Relaxed surfaces of Fe2O3 (Pnnm)

Miller indices refer to the conventional cell with roughly a = 5.0 Å, b = 10.0 Å, c = 3.2 Å. A slab's termination, or an adsorbate's site, needn't be the most stable one. Unless it was free, the lattice is the bulk crystal's, which may come from another functional.

A (110) slab (24 Fe and 36 O atoms), relaxed in r2SCAN with the first 20 atoms held:
60
Lattice="3.1673 0 0 0 22.122 0 0 0 27.489" pbc="T T F"
O 0 0.159 11.486
O 0 11.22 11.486
Fe 1.584 0.166 12.55
Fe 1.584 11.227 12.55
O 1.584 1.826 13.412
Fe 0 6.135 13.43
O 1.584 12.887 13.412
Fe 0 17.196 13.43
O 0 4.403 13.744
O 1.584 9.934 13.744
O 0 15.464 13.744
O 1.584 20.995 13.744
Fe 0 2.671 14.059
O 1.584 6.981 14.077
Fe 0 13.732 14.059
O 1.584 18.042 14.077
Fe 1.584 8.64 14.938
Fe 1.584 19.701 14.938
O 0 8.647 16.003
O 0 19.708 16.003
O 3.167 8.983 7.182
O 3.167 20.044 7.182
Fe 1.583 8.94 8.014
Fe 1.583 20.001 8.014
O 1.583 10.557 9.012
O 1.583 21.618 9.012
O 1.583 7.669 9.235
O 1.583 18.73 9.235
O 0 2.079 9.265
O 0 13.14 9.265
Fe 0 0.336 9.618
Fe 0 3.779 9.577
Fe 0 11.397 9.618
Fe 0 14.84 9.577
O 1.584 4.745 9.813
O 1.584 15.806 9.813
Fe 1.584 6.501 10.533
Fe 1.584 17.562 10.533
O 0 6.5 11.599
O 0 17.561 11.599
O 0 2.307 15.89
O 0 13.368 15.89
Fe 1.584 2.306 16.956
Fe 1.584 13.367 16.956
O 1.583 4.062 17.676
O 1.583 15.123 17.676
Fe 3.167 5.028 17.912
Fe 0 8.471 17.871
Fe 3.167 16.089 17.912
Fe 0 19.532 17.871
O 0.001 6.728 18.224
O 0.001 17.789 18.224
O 1.584 1.138 18.254
O 1.584 12.199 18.254
O 1.584 9.311 18.477
O 1.584 20.372 18.477
Fe 1.584 10.928 19.475
Fe 1.584 21.989 19.475
O 0 10.885 20.307
O 0 21.946 20.307

A (100) slab (12 Fe and 18 O atoms), relaxed in r2SCAN:
30
Lattice="3.1673 0 0 0 9.8993 0 0 0 29.3708" pbc="T T F"
O 1.584 7.893 7.211
Fe 0 8.202 7.998
O 0 9.804 8.774
O 0 7.007 9.484
Fe 0 1.271 9.822
O 1.584 2.078 10.426
Fe 1.584 6.639 10.451
O 1.584 5.011 11.145
Fe 1.584 3.389 11.8
O 1.584 7.896 11.86
O 0 2.947 12.765
Fe 0 8.29 12.843
O 0 0.057 13.443
Fe 0 1.679 14.144
O 0 7.049 14.249
O 1.584 2.099 15.121
Fe 1.584 6.629 15.227
O 1.584 5.007 15.928
Fe 1.584 3.341 16.528
O 1.584 7.897 16.606
O 0 2.946 17.511
Fe 0 8.338 17.571
O 0 0.061 18.226
Fe 0 1.69 18.92
O 0 7.028 18.944
Fe 1.584 6.221 19.549
O 1.584 2.058 19.887
O 1.584 4.854 20.596
Fe 1.584 3.252 21.373
O 0 2.944 22.16

A (011) slab (16 Fe and 24 O atoms), relaxed in r2SCAN:
40
Lattice="4.9347 0 0 0 10.3936 0 0 0 24.8909" pbc="T T F"
O 3.449 1.928 7.304
O 3.953 7.125 7.304
Fe 2.06 2.913 7.732
O 2.227 4.643 7.678
Fe 0.407 8.11 7.732
O 0.24 9.84 7.678
Fe 4.443 0.906 8.386
Fe 2.959 6.103 8.386
O 0.957 1.963 8.916
O 1.51 7.16 8.916
O 3.467 0.616 10.037
O 3.935 5.813 10.037
Fe 1.987 1.667 10.48
Fe 0.481 6.864 10.48
O 2.576 3.282 10.893
O 4.826 8.479 10.893
Fe 2.999 4.914 11.41
Fe 4.403 10.111 11.41
O 0.997 0.722 11.802
O 1.47 5.919 11.802
O 3.938 4.857 13.075
O 3.464 10.054 13.075
Fe 1.935 0.665 13.468
Fe 0.532 5.862 13.468
O 2.358 2.296 13.989
O 0.109 7.493 13.989
Fe 2.949 3.912 14.397
Fe 4.453 9.109 14.397
O 1.469 4.963 14.84
O 0.998 10.16 14.84
O 3.979 3.615 15.96
O 3.423 8.812 15.96
Fe 0.493 4.672 16.492
Fe 1.975 9.869 16.492
Fe 2.875 2.663 17.142
Fe 4.527 7.86 17.142
O 2.708 0.933 17.201
O 4.694 6.13 17.201
O 1.487 3.649 17.572
O 0.98 8.846 17.572

A (210) slab (20 Fe and 30 O atoms, net moment 0.1 μB), relaxed in r2SCAN with the first 20 atoms held:
50
Lattice="3.1673 0 0 0 20.4042 0 0 0 27.7216" pbc="T T F"
O 1.584 17.392 11.543
O 1.584 20.347 11.858
O 0 9.531 12.011
Fe 1.584 15.87 12.429
Fe 0 0.628 12.672
O 0 2.387 12.74
Fe 0 4.146 12.808
Fe 1.584 9.308 13.052
O 0 15.647 13.469
O 1.584 4.831 13.622
O 1.584 7.786 13.937
O 1.584 10.741 14.252
O 0 20.33 14.405
Fe 1.584 6.265 14.823
Fe 0 11.426 15.066
O 0 13.186 15.134
Fe 0 14.945 15.202
Fe 1.584 20.107 15.446
O 0 6.042 15.863
O 1.584 15.63 16.016
O 1.584 19.032 7.194
O 0 8.244 7.325
O 0 1.007 7.849
Fe 0 19.632 7.79
Fe 1.584 8.005 8.124
Fe 0 2.585 8.539
O 1.584 3.477 8.991
O 1.584 6.473 9
O 1.584 9.356 9.462
O 0 19.123 9.621
Fe 1.584 5.069 10.038
Fe 0 10.073 10.213
O 0 11.852 10.212
Fe 1.584 18.909 10.643
Fe 0 13.463 10.844
O 0 4.87 11.085
O 1.584 14.369 11.273
O 1.584 18.592 16.33
O 1.584 1.204 16.601
O 0 10.654 16.795
Fe 0 2.105 17.031
Fe 1.584 17.083 17.245
Fe 1.584 10.106 17.64
O 0 3.715 17.665
Fe 0 5.492 17.662
O 0 16.888 18.055
O 1.584 6.206 18.421
O 1.584 9.047 19.001
Fe 1.584 7.48 19.838
O 0 7.202 20.63
